Relaxed structures: Pnma LaYO3(100) on P63/mmc SrAgP(10-12)

2 cells of LaYO3(100) on 2 of SrAgP(10-12), with [010] along [1-210]; the film is strained by +3.5% and −4.3% in the plane and +0.7% along its normal. The learned potential PET-MAD placed the film on the substrate, for up to three pairs of terminations. DFT then relaxed up to 6 Å on each side of the interface, with the rest of the substrate held and the rest of the film rigid, and the same atoms of each slab alone.

The interface (32 Ag, 24 La, 72 O, 32 P, 32 Sr and 24 Y atoms), relaxed in r2SCAN+rVV10:
216
Lattice="8.7879 0 0 0 11.2251 0 0 0 53.76" pbc="T T F"
Ag 2.199 1.333 7.371
Ag 6.593 1.333 7.371
P 0.003 6.691 7.394
P 4.397 6.691 7.394
Sr 2.199 4.588 7.541
Sr 6.593 4.588 7.541
Sr 4.393 9.913 7.785
Sr 8.787 9.913 7.785
P 0.003 1.975 8.02
P 4.397 1.975 8.02
Ag 2.2 7.655 8.024
Ag 6.594 7.655 8.024
Ag 0.002 3.762 9.889
Ag 4.396 3.762 9.889
P 2.199 9.411 9.972
P 6.593 9.411 9.972
Sr 0 6.971 10.441
Sr 4.394 6.971 10.441
Sr 2.196 1.386 10.506
Sr 6.59 1.386 10.506
P 2.198 4.546 10.919
P 6.592 4.546 10.919
Ag 0.003 10.215 10.949
Ag 4.397 10.215 10.949
P 0 0.702 12.776
P 4.394 0.702 12.776
Ag 2.197 6.314 12.776
Ag 6.591 6.314 12.776
Sr 0 3.938 13.242
Sr 4.394 3.938 13.242
Sr 2.197 9.55 13.242
Sr 6.591 9.55 13.242
Ag 2.197 1.562 13.708
Ag 6.591 1.562 13.708
P 0 7.174 13.708
P 4.394 7.174 13.708
P 2.197 3.282 15.573
P 6.591 3.282 15.573
Ag 0 8.894 15.573
Ag 4.394 8.894 15.573
Sr 0 0.905 16.039
Sr 4.394 0.905 16.039
Sr 2.197 6.518 16.039
Sr 6.591 6.518 16.039
Ag 0 4.142 16.505
Ag 4.394 4.142 16.505
P 2.197 9.754 16.505
P 6.591 9.754 16.505
Ag 2.197 0.249 18.37
Ag 6.591 0.249 18.37
P 0 5.861 18.37
P 4.394 5.861 18.37
Sr 2.197 3.485 18.836
Sr 6.591 3.485 18.836
Sr 0 9.098 18.836
Sr 4.394 9.098 18.836
P 0 1.109 19.302
P 4.394 1.109 19.302
Ag 2.197 6.721 19.302
Ag 6.591 6.721 19.302
Ag 0 2.829 21.167
Ag 4.394 2.829 21.167
P 2.197 8.441 21.167
P 6.591 8.441 21.167
Sr 2.197 0.453 21.633
Sr 6.591 0.453 21.633
Sr 0 6.065 21.633
Sr 4.394 6.065 21.633
P 2.197 3.689 22.099
P 6.591 3.689 22.099
Ag 0 9.302 22.099
Ag 4.394 9.302 22.099
Ag 6.599 5.399 23.924
P 8.769 11.084 23.931
Ag 2.176 5.385 24.006
P 4.435 11.063 23.952
Sr 0.028 3.034 24.424
Sr 4.366 3.024 24.394
Sr 2.163 8.596 24.38
Sr 6.605 8.64 24.443
P 4.393 6.24 24.839
Ag 2.217 0.617 24.896
P 8.767 6.215 24.928
Ag 6.596 0.714 24.987
P 2.233 2.41 26.74
Ag 4.352 7.964 26.746
Ag 8.762 7.866 26.893
P 6.657 2.4 27.054
Sr 6.401 5.632 27.059
Sr 4.365 11.032 27.23
Sr 0.072 11.088 27.159
P 2.16 8.948 27.348
Sr 2.305 5.651 27.361
Ag 4.384 3.062 27.694
Ag 0.102 3.207 27.706
P 6.552 8.697 27.701
O 4.463 5.258 28.991
O 0.692 5.033 29.21
O 0.332 10.891 29.509
O 4.262 10.734 29.609
La 6.773 4.118 30.153
Y 4.714 7.132 30.217
O 2.492 7.433 30.205
Y 0.273 6.941 30.265
La 2.257 9.748 30.302
La 6.901 10.092 30.305
Y 4.489 1.451 30.518
Y 0.387 1.592 30.489
O 2.451 2.231 30.515
O 6.885 6.339 30.608
O 6.782 1.172 30.67
La 2.629 4.513 30.766
O 5.046 3.433 31.422
O 8.526 8.769 31.484
O 8.309 3.288 31.619
O 5.425 8.742 31.594
O 0.891 6.055 32.157
O 4.143 6.119 32.154
O 0.676 0.621 32.368
O 4.345 0.692 32.487
O 2.491 9.276 32.93
La 6.875 7.307 33.019
La 6.872 1.587 33.115
O 2.479 3.753 33.115
Y 0.26 4.349 33.418
Y 4.709 4.364 33.432
Y 0.343 9.921 33.382
Y 4.625 9.92 33.363
O 6.899 10.551 33.623
La 2.476 1.459 33.729
O 6.863 5.059 33.741
La 2.492 7.003 33.663
O 5.335 2.619 34.605
O 8.419 2.611 34.603
O 5.335 8.232 34.605
O 8.419 8.223 34.603
O 0.949 5.432 35.233
O 4.033 5.414 35.242
O 0.949 11.044 35.233
O 4.033 11.027 35.242
O 2.485 2.25 36.1
La 6.876 4.213 36.111
O 2.485 7.862 36.1
La 6.876 9.826 36.111
Y 0.288 1.543 36.451
Y 4.684 1.543 36.45
Y 0.288 7.156 36.451
Y 4.684 7.156 36.45
O 6.88 0.84 36.801
La 2.491 4.487 36.788
O 6.88 6.452 36.801
La 2.491 10.1 36.788
O 5.337 3.286 37.657
O 8.428 3.276 37.662
O 5.337 8.899 37.657
O 8.428 8.888 37.662
O 0.938 0.483 38.303
O 4.026 0.464 38.292
O 0.938 6.095 38.303
O 4.026 6.076 38.292
La 6.886 1.683 39.172
O 2.487 3.647 39.156
La 6.886 7.296 39.172
O 2.487 9.26 39.156
Y 0.29 4.351 39.508
Y 4.683 4.351 39.507
Y 0.29 9.963 39.508
Y 4.683 9.963 39.507
La 2.484 1.406 39.846
La 2.484 7.019 39.846
O 6.88 5.058 39.86
O 6.88 10.671 39.86
O 5.335 2.619 40.72
O 8.419 2.611 40.719
O 5.335 8.232 40.72
O 8.419 8.223 40.719
O 0.949 5.432 41.349
O 0.949 11.044 41.349
O 4.033 5.414 41.358
O 4.033 11.027 41.358
La 6.871 4.221 42.214
La 6.871 9.833 42.214
O 2.484 2.216 42.297
O 2.484 7.829 42.297
Y 0.274 1.52 42.585
Y 4.692 1.518 42.584
Y 0.274 7.132 42.585
Y 4.692 7.131 42.584
La 2.486 4.511 42.928
La 2.486 10.124 42.928
O 6.877 0.848 42.992
O 6.877 6.46 42.992
O 5.268 3.34 43.711
O 8.48 3.341 43.707
O 5.268 8.952 43.711
O 8.48 8.954 43.707
O 0.996 0.348 44.345
O 0.996 5.961 44.345
O 3.974 0.349 44.351
O 3.974 5.962 44.351
La 6.875 1.558 45.431
O 2.484 3.808 45.45
La 6.875 7.17 45.431
O 2.484 9.42 45.45
Y 0.193 4.23 45.57
Y 4.772 4.228 45.576
Y 0.193 9.842 45.57
Y 4.772 9.84 45.576
La 2.484 1.568 45.787
La 2.484 7.181 45.787
O 6.877 4.93 45.893
O 6.877 10.543 45.893
O 0.158 2.206 46.4
O 4.814 2.209 46.409
O 0.158 7.819 46.4
O 4.814 7.822 46.409

The strained slab of Pnma LaYO3(100) alone (24 La, 72 O and 24 Y atoms), relaxed in r2SCAN+rVV10:
120
Lattice="8.7879 0 0 0 11.2251 0 0 0 30.24" pbc="T T F"
O 0.438 5.032 6.699
O 4.536 5.032 6.701
O 0.438 10.645 6.699
O 4.536 10.644 6.701
O 2.487 2.125 7.191
O 2.487 7.738 7.191
La 6.882 4.385 7.313
La 6.882 9.997 7.313
Y 0.389 1.439 7.519
Y 4.585 1.439 7.519
Y 0.389 7.051 7.519
Y 4.585 7.051 7.519
O 6.882 1.015 7.62
O 6.882 6.627 7.62
La 2.486 4.38 7.682
La 2.486 9.993 7.682
O 5.378 3.16 8.746
O 8.387 3.161 8.746
O 5.378 8.772 8.746
O 8.387 8.773 8.746
O 0.867 0.535 9.383
O 4.109 0.537 9.386
O 0.867 6.147 9.383
O 4.109 6.15 9.386
O 2.487 3.656 10.116
O 2.487 9.269 10.116
La 6.882 1.707 10.169
La 6.882 7.32 10.169
Y 0.302 4.329 10.516
Y 4.674 4.329 10.513
Y 0.302 9.941 10.516
Y 4.674 9.941 10.513
O 6.883 5.024 10.778
O 6.883 10.636 10.778
La 2.487 1.414 10.885
La 2.487 7.026 10.885
O 5.339 2.623 11.744
O 8.424 2.615 11.742
O 5.339 8.236 11.744
O 8.424 8.228 11.742
O 0.953 5.436 12.372
O 4.038 5.418 12.382
O 0.953 11.049 12.372
O 4.038 11.031 12.382
O 2.489 2.254 13.239
O 2.489 7.867 13.239
La 6.88 4.218 13.25
La 6.88 9.83 13.25
Y 0.292 1.548 13.59
Y 4.689 1.548 13.59
Y 0.292 7.16 13.59
Y 4.689 7.16 13.59
O 6.884 0.844 13.94
La 2.496 4.492 13.927
O 6.884 6.457 13.94
La 2.496 10.104 13.927
O 5.342 3.29 14.796
O 8.432 3.28 14.801
O 5.342 8.903 14.796
O 8.432 8.893 14.801
O 0.943 0.487 15.443
O 4.03 0.468 15.431
O 0.943 6.099 15.443
O 4.03 6.081 15.431
La 6.89 1.688 16.312
O 2.491 3.651 16.295
La 6.89 7.3 16.312
O 2.491 9.264 16.295
Y 0.295 4.355 16.647
Y 4.688 4.355 16.646
Y 0.295 9.968 16.647
Y 4.688 9.967 16.646
La 2.489 1.411 16.985
O 6.884 5.062 16.999
La 2.489 7.023 16.985
O 6.884 10.675 16.999
O 5.339 2.623 17.86
O 8.424 2.615 17.858
O 5.339 8.236 17.86
O 8.424 8.228 17.858
O 0.953 5.436 18.488
O 4.038 5.418 18.498
O 0.953 11.049 18.488
O 4.038 11.031 18.498
O 2.489 2.221 19.436
La 6.875 4.225 19.353
O 2.489 7.833 19.436
La 6.875 9.838 19.353
Y 0.279 1.524 19.724
Y 4.696 1.523 19.724
Y 0.279 7.137 19.724
Y 4.696 7.135 19.724
O 6.881 0.852 20.131
La 2.49 4.516 20.067
O 6.881 6.465 20.131
La 2.49 10.128 20.067
O 8.484 3.346 20.846
O 8.484 8.959 20.846
O 5.272 3.344 20.85
O 5.272 8.957 20.85
O 1 0.353 21.484
O 3.979 0.354 21.49
O 1 5.965 21.484
O 3.979 5.966 21.49
La 6.88 1.562 22.571
O 2.488 3.812 22.589
La 6.88 7.175 22.571
O 2.488 9.424 22.589
Y 0.197 4.234 22.709
Y 4.776 4.232 22.716
Y 0.197 9.847 22.709
Y 4.776 9.845 22.716
La 2.488 1.572 22.926
La 2.488 7.185 22.926
O 6.882 4.935 23.032
O 6.882 10.547 23.032
O 0.162 2.21 23.539
O 4.818 2.214 23.548
O 0.162 7.823 23.539
O 4.818 7.826 23.548
